Relaxed point defects in ZrAuGa2 (P4/mmm)

Each is one defect in a periodic cell, named by the atoms that it adds and removes. Nearby atoms may have rearranged, and its site needn't be the most stable one. Unless it was free, the lattice is the bulk crystal's, which may come from another functional.

One Ga vacancy (Au12Ga23Zr12), relaxed in PBEsol:
47
Lattice="4.1683 -4.1683 -7.8679 -8.3366 4.1683 -3.934 4.1683 8.3366 3.934" pbc="T T T"
Ga -2.132 0.151 -9.836
Ga -2.132 4.019 -9.833
Au 2.124 -2.084 -7.866
Zr 0 0 -7.868
Au -6.216 2.085 -7.878
Au -2.124 2.084 -7.869
Au 2.094 2.072 -7.863
Zr 0.002 4.16 -7.867
Zr -0.002 8.329 -7.859
Ga 2.132 -0.151 -5.899
Ga -2.082 0.01 -5.902
Ga -4.172 2.087 -5.936
Ga 0.051 2.059 -5.896
Ga 4.175 2.081 -5.899
Ga -2.072 4.155 -5.905
Ga 2.084 4.168 -5.901
Ga -4.118 6.279 -5.904
Ga -0.007 6.256 -5.903
Ga 4.118 6.278 -5.906
Zr -4.168 4.172 -3.951
Zr 0 -0.004 -3.916
Zr 4.17 0.008 -3.943
Au -2.084 2.084 -3.934
Au 2.092 2.067 -3.939
Au 6.252 2.084 -3.934
Zr 0.003 4.164 -3.925
Zr 4.167 4.177 -3.935
Au -2.078 6.26 -3.933
Au 2.074 6.264 -3.939
Zr 0 8.332 -3.949
Ga 2.084 0 -1.967
Ga -2.086 4.158 -1.966
Ga 2.085 4.154 -1.964
Ga 6.3 4.318 -1.969
Ga -4.133 6.248 -1.968
Ga 0 6.252 -1.967
Ga 4.133 6.257 -1.966
Ga -2.085 8.351 -1.97
Ga 0.004 2.081 -1.932
Au 2.048 2.083 0.011
Zr 0 4.173 0.015
Zr 4.168 4.168 0
Au 2.078 6.244 -0.001
Zr -0.003 8.341 -0.009
Au -2.092 10.437 0.005
Ga 4.118 6.226 1.97
Ga 2.072 8.35 1.971
